Relaxed crystal structures

Ba2W2N5 (C2/m), relaxed in r2SCAN+rVV10:
{"group": "C2/m", "cell": {"a": 11.584, "b": 3.97, "c": 6.624, "beta": 100.6}, "sites": [["Ba", "4i", 0.4104, 0, 0.678], ["W", "4i", 0.1489, 0, 0.8997], ["N", "2a", 0, 0, 0], ["N", "4i", 0.1244, 0, 0.6262], ["N", "4i", 0.3241, 0, 0.0279]]}

LuWN2 (Pnma), relaxed in r2SCAN+rVV10:
{"group": "Pnma", "cell": {"a": 5.615, "b": 3.124, "c": 10.367}, "sites": [["Lu", "4c", 0.0796, 0.25, 0.1462], ["W", "4c", 0.433, 0.25, 0.9057], ["N", "4c", 0.1641, 0.25, 0.7522], ["N", "4c", 0.2699, 0.25, 0.4951]]}

LuWN2 (P-1), relaxed in r2SCAN+rVV10:
{"group": "P-1", "cell": {"a": 6.262, "b": 6.302, "c": 5.563, "alpha": 90.04, "beta": 106.26, "gamma": 59.98}, "sites": [["Lu", "2i", 0.2575, -0.0029, 0.5126], ["Lu", "2i", 0.2531, 0.4984, 0.5088], ["W", "2i", 0.2139, 0.779, -0.0022], ["W", "2i", 0.2479, 0.2131, -0.0024], ["N", "2i", 0.4847, 0.3772, 0.2108], ["N", "2i", 0.9952, 0.3821, 0.2281], ["N", "2i", 0.4955, 0.8663, 0.2414], ["N", "2i", 0.011, 0.876, 0.2641]]}

W5N6 (P63/mcm), relaxed in r2SCAN+rVV10:
{"group": "P6_3/mcm", "cell": {"a": 4.88, "c": 11.176}, "sites": [["W", "6g", 0.6732, 0, 0.25], ["W", "4d", "1/3", "2/3", 0], ["N", "12k", 0.3384, 0, 0.1326]]}

SrWN3 (P1), relaxed in r2SCAN+rVV10:
{"group": "P1", "cell": {"a": 3.659, "b": 6.299, "c": 6.571, "alpha": 109.54, "beta": 96.17, "gamma": 91.09}, "sites": [["Sr", "1a", 0, 0, 0], ["Sr", "1a", 0.0583, 0.5328, 0.4698], ["W", "1a", 0.4718, 0.5087, 0.9841], ["W", "1a", 0.5452, 0.0324, 0.4799], ["N", "1a", 0.0626, 0.1019, 0.4254], ["N", "1a", 0.5111, 0.3319, 0.1467], ["N", "1a", 0.5189, 0.8058, 0.1709], ["N", "1a", 0.5558, 0.8622, 0.6484], ["N", "1a", 0.6425, 0.3721, 0.6839], ["N", "1a", 0.9465, 0.4863, 0.8482]]}

SrWN3 (P21/c), relaxed in r2SCAN+rVV10:
{"group": "P2_1/c", "cell": {"a": 6.38, "b": 8.488, "c": 6.304, "beta": 105.85}, "sites": [["Sr", "4e", 0.7817, 0.1598, 0.576], ["W", "4e", 0.2458, 0.1621, 0.1251], ["N", "4e", 0.1128, -0.0329, 0.0209], ["N", "4e", 0.1426, 0.1891, 0.3868], ["N", "4e", 0.5303, 0.1458, 0.2027]]}

SrWN3 (P21/c), relaxed in r2SCAN+rVV10:
{"group": "P2_1/c", "cell": {"a": 4.593, "b": 11.31, "c": 5.631, "beta": 93.96}, "sites": [["Sr", "4e", 0.5033, 0.1066, 0.7623], ["W", "4e", 0.0394, 0.1671, 0.2578], ["N", "4e", 0.0821, -0.0329, -0.0731], ["N", "4e", -0.0285, 0.1875, 0.592], ["N", "4e", 0.4243, 0.1495, 0.2678]]}
